Relaxed surfaces of Cd2SnSe4 (I-4)

Miller indices refer to the conventional cell with roughly a = 5.9 Å, c = 11.9 Å. A slab's termination, or an adsorbate's site, needn't be the most stable one. Unless it was free, the lattice is the bulk crystal's, which may come from another functional.

A (001) slab (12 Cd, 24 Se and 6 Sn atoms), relaxed in r2SCAN+rVV10 with the first 24 atoms held:
42
Lattice="8.2341 0 0 0 8.2341 0 0 0 31.8376" pbc="T T F"
Se 1.985 0.237 11.679
Se 2.132 3.88 11.679
Se 6.102 4.354 11.679
Se 6.249 7.997 11.679
Cd 6.176 2.059 13.009
Cd 2.059 6.176 13.009
Se 3.88 1.985 14.34
Se 0.237 2.132 14.34
Se 7.997 6.102 14.34
Se 4.354 6.249 14.34
Cd 0 0 15.919
Sn 4.117 0 15.919
Sn 0 4.117 15.919
Cd 4.117 4.117 15.919
Se 6.102 0.237 17.498
Se 6.249 3.88 17.498
Se 1.985 4.354 17.498
Se 2.132 7.997 17.498
Cd 2.059 2.059 18.828
Cd 6.176 6.176 18.828
Se 7.997 1.985 20.159
Se 4.354 2.132 20.159
Se 3.88 6.102 20.159
Se 0.237 6.249 20.159
Cd 6.176 6.176 8.296
Se 8.166 1.952 8.413
Se 4.185 2.165 8.413
Se 3.754 6.102 8.573
Se 0.363 6.249 8.573
Sn 0.018 0.146 10.095
Cd 4.109 0.188 10.095
Cd 0.008 3.929 10.095
Sn 4.099 3.971 10.095
Cd 0.188 4.125 21.743
Sn 3.973 4.136 21.743
Sn 0.144 8.216 21.743
Cd 3.929 8.226 21.743
Se 6.103 4.48 23.266
Se 6.248 7.871 23.266
Se 1.95 0.067 23.424
Se 2.167 4.05 23.424
Cd 6.176 2.059 23.548

A (110) slab (16 Cd, 32 Se and 8 Sn atoms), relaxed in r2SCAN+rVV10:
56
Lattice="8.2341 0 0 0 11.6384 0 0 0 30.9946" pbc="T T F"
Se 7.422 6.076 6.935
Se 5.218 5.233 6.975
Cd 7.278 8.593 7.91
Se 1.656 1.032 8.522
Se 6.042 1.233 8.976
Se 2.191 7.376 9.046
Sn 7.977 11.093 9.018
Sn 4.379 6.003 9.3
Cd 8.215 5.896 9.551
Cd 3.712 0.184 9.713
Se 6.132 7.596 10.136
Se 3.897 4.146 11.008
Cd 6.151 2.674 11.182
Se 0.186 4.083 11.412
Cd 2.043 8.657 11.413
Se 8.044 10.019 11.397
Se 4.314 10.036 11.534
Se 2.173 1.541 13.073
Cd 4.085 5.55 13.278
Cd 0.007 0.017 13.442
Se 6.189 7.198 13.4
Sn 8.195 5.649 13.45
Sn 4.122 11.594 13.537
Se 6.09 1.579 13.632
Se 1.992 7.174 13.624
Cd 2.07 2.828 15.39
Se 4.372 4.132 15.529
Se 8.022 4.139 15.484
Se 0.212 9.958 15.511
Se 3.862 9.951 15.465
Cd 6.164 8.647 15.604
Se 6.242 1.355 17.371
Se 2.145 7.398 17.363
Sn 4.112 5.775 17.458
Sn 0.039 11.468 17.545
Se 2.046 1.379 17.594
Cd 8.227 5.836 17.553
Cd 4.149 11.369 17.717
Se 6.061 7.36 17.922
Se 3.92 4.217 19.46
Cd 6.192 2.838 19.581
Se 0.19 4.2 19.598
Se 8.048 9.902 19.583
Cd 2.083 8.493 19.812
Se 4.337 9.966 19.987
Se 2.102 1.777 20.859
Cd 4.522 6.003 21.282
Cd 0.019 0.076 21.444
Sn 3.855 0.184 21.694
Se 6.043 1.557 21.949
Sn 0.257 5.274 21.977
Se 2.192 7.052 22.019
Se 6.578 6.852 22.473
Cd 0.956 2.774 23.085
Se 3.016 11.052 24.02
Se 0.812 0.257 24.059

A (001) slab (12 Cd, 24 Se and 6 Sn atoms), relaxed in r2SCAN+rVV10 with the first 20 atoms held:
42
Lattice="5.8224 0 0 0 11.6447 0 0 0 30.5072" pbc="T T F"
Se 4.251 1.236 11.679
Se 1.571 4.586 11.679
Se 4.251 7.059 11.679
Se 1.571 10.409 11.679
Cd 0 2.911 13.009
Cd 0 8.734 13.009
Se 1.675 1.34 14.34
Se 4.147 4.483 14.34
Se 1.675 7.162 14.34
Se 4.147 10.305 14.34
Cd 0 0 15.919
Sn 2.911 2.911 15.919
Cd 0 5.822 15.919
Sn 2.911 8.734 15.919
Se 4.483 1.675 17.498
Se 1.34 4.147 17.498
Se 4.483 7.497 17.498
Se 1.34 9.97 17.498
Cd 2.911 0 18.828
Cd 2.911 5.822 18.828
Se 1.685 8.499 7.697
Cd 2.493 11.015 7.801
Cd 2.939 6.375 8.152
Se 4.478 4.416 8.442
Se 1.363 1.592 8.465
Se 4.81 10.168 8.546
Sn 0.261 6.066 9.955
Sn 0.074 0.132 10.146
Cd 2.993 3.029 10.146
Cd 3.029 8.817 10.146
Se 1.197 1.604 20.098
Se 4.632 4.226 20.097
Se 1.195 7.427 20.095
Se 4.631 10.049 20.096
Sn 0.001 0.005 21.699
Cd 2.914 2.916 21.675
Sn 0.003 5.827 21.698
Cd 2.911 8.741 21.671
Se 4.066 1.062 23.229
Se 1.765 4.777 23.229
Se 4.064 6.883 23.224
Se 1.755 10.59 23.23

A (001) slab (12 Cd, 24 Se and 6 Sn atoms), relaxed in r2SCAN+rVV10 with the first 20 atoms held:
42
Lattice="5.8224 0 0 0 11.6447 0 0 0 30.5072" pbc="T T F"
Se 4.251 1.236 11.679
Se 1.571 4.586 11.679
Se 4.251 7.059 11.679
Se 1.571 10.409 11.679
Cd 0 2.911 13.009
Cd 0 8.734 13.009
Se 1.675 1.34 14.34
Se 4.147 4.483 14.34
Se 1.675 7.162 14.34
Se 4.147 10.305 14.34
Cd 0 0 15.919
Sn 2.911 2.911 15.919
Cd 0 5.822 15.919
Sn 2.911 8.734 15.919
Se 4.483 1.675 17.498
Se 1.34 4.147 17.498
Se 4.483 7.497 17.498
Se 1.34 9.97 17.498
Cd 2.911 0 18.828
Cd 2.911 5.822 18.828
Se 1.7 8.489 7.692
Cd 2.503 11.01 7.802
Cd 3.004 6.396 8.128
Se 4.5 4.414 8.442
Se 1.369 1.586 8.464
Se 4.816 10.16 8.551
Sn 0.276 6.083 9.957
Sn 0.074 0.133 10.147
Cd 2.998 3.039 10.142
Cd 3.025 8.812 10.15
Se 4.662 4.172 20.003
Se 1.158 7.471 20.002
Se 1.279 1.484 20.308
Se 4.541 10.158 20.308
Sn 0 5.82 21.526
Cd 3.158 2.674 21.689
Cd 2.663 8.966 21.689
Sn 5.821 11.643 22.03
Se 2.06 4.99 23.096
Se 3.763 6.651 23.095
Se 4.661 1.661 23.5
Se 1.159 9.979 23.499

A (103) slab (8 Cd, 16 Se and 4 Sn atoms), relaxed in r2SCAN+rVV10 with the first 12 atoms held:
28
Lattice="5.8224 0 0 -2.9112 10.4946 0 0 0 26.5079" pbc="T T F"
Sn 0 3.227 10.861
Se 4.251 5.131 11.49
Cd 0 7.263 11.668
Se -1.675 9.308 11.904
Cd 2.911 0.804 12.476
Se 1.571 3.074 12.861
Se 1.675 6.693 13.647
Sn 2.911 8.876 14.09
Se 4.251 0.286 14.719
Cd 0 2.417 14.897
Se 4.147 4.463 15.133
Cd 0 6.453 15.704
Se -1.453 5.976 7.077
Se -1.348 10.131 7.336
Sn -0.404 7.972 7.996
Se 1.223 3.602 8.62
Cd 2.648 1.421 8.85
Cd 2.893 5.578 9.255
Se 1.545 7.952 9.57
Se 4.647 0.985 10.392
Se -1.298 8.764 16.046
Se 1.676 1.863 16.852
Sn 2.917 4.062 17.391
Cd 2.597 8.337 17.802
Se 1.355 6.012 17.906
Cd 5.366 1.605 18.495
Se 1.214 9.987 19.015
Se 4.407 3.864 19.34

A (101) slab (6 Cd, 12 Se and 3 Sn atoms), relaxed in r2SCAN+rVV10 with the first 9 atoms held:
21
Lattice="5.8224 0 0 -2.9112 6.5068 0 0 0 29.5097" pbc="T T F"
Cd 2.911 3.902 11.905
Se 1.236 1.89 12.397
Cd 0 6.504 13.207
Se -1.571 4.565 14.11
Sn 0 2.599 14.509
Se 4.586 0.484 15.208
Se 1.571 3.459 16.321
Cd 2.911 1.297 17.113
Se -1.675 5.792 17.604
Se 1.4 4.747 7.296
Cd 2.536 2.802 8.509
Se 1.228 0.635 8.915
Sn -0.024 5.32 9.264
Se -1.186 3.134 10.053
Se 1.569 6.055 11.195
Cd -0.014 3.829 18.346
Se 4.144 1.965 19.395
Sn 0.01 0.06 19.681
Se 1.65 4.414 20.456
Cd 0.046 6.086 21.375
Se 0.952 0.876 21.922

A (101) slab (18 Cd, 36 Se and 9 Sn atoms), relaxed in r2SCAN+rVV10 with the first 30 atoms held:
63
Lattice="7.1283 0 0 0.0052 15.944 0 0 0 30.7928" pbc="T T F"
Se 0.143 1.404 12.397
Se 2.52 6.719 12.397
Se 4.898 12.033 12.397
Cd 4.75 1.064 13.189
Cd 7.128 6.379 13.189
Cd 2.378 11.693 13.189
Se 3.598 3.414 13.68
Se 5.976 8.729 13.68
Se 1.226 14.044 13.68
Cd 1.186 2.658 14.49
Cd 3.564 7.973 14.49
Cd 5.942 13.288 14.49
Se 0.058 4.885 15.393
Se 2.436 10.2 15.393
Se 4.814 15.514 15.393
Sn 4.75 4.253 15.792
Sn 7.128 9.568 15.792
Sn 2.378 14.882 15.792
Se 0.947 0.931 16.491
Se 3.324 6.245 16.491
Se 5.702 11.56 16.491
Se 4.893 2.468 17.604
Se 0.143 7.783 17.604
Se 2.52 13.097 17.604
Cd 2.373 2.128 18.396
Cd 4.75 7.442 18.396
Cd 7.128 12.757 18.396
Se 1.22 4.478 18.887
Se 3.598 9.793 18.887
Se 5.976 15.108 18.887
Se 2.84 15.46 7.533
Se 3.44 13.305 8.377
Se 6.086 2.247 8.474
Se 1.289 7.491 8.451
Cd 0.541 0.243 8.572
Cd 3.719 1.562 9.432
Se 2.403 3.772 9.638
Cd 6.212 7.261 9.719
Cd 1.404 12.248 9.723
Se 4.699 9.33 9.846
Se 7.106 14.353 10.297
Sn 2.475 8.386 10.451
Sn 0.155 3.261 10.596
Sn 4.654 13.892 10.726
Se 5.701 5.163 11.234
Se 0.968 10.366 11.317
Se 3.208 15.834 11.39
Cd 6.028 3.665 19.749
Cd 3.519 14.454 19.666
Cd 1.209 8.847 19.825
Se 4.646 5.852 20.509
Se 0.117 11.248 20.543
Se 2.498 0.738 20.616
Sn 0.025 0.182 21.001
Sn 4.819 10.579 20.971
Sn 2.242 4.683 21.293
Se 3.349 12.619 21.668
Se 5.77 2.087 21.782
Se 1.084 7.138 21.816
Cd 3.535 7.645 22.237
Cd 5.5 13.516 22.543
Se 0.464 14.64 23.039
Se 5.121 9.365 23.129
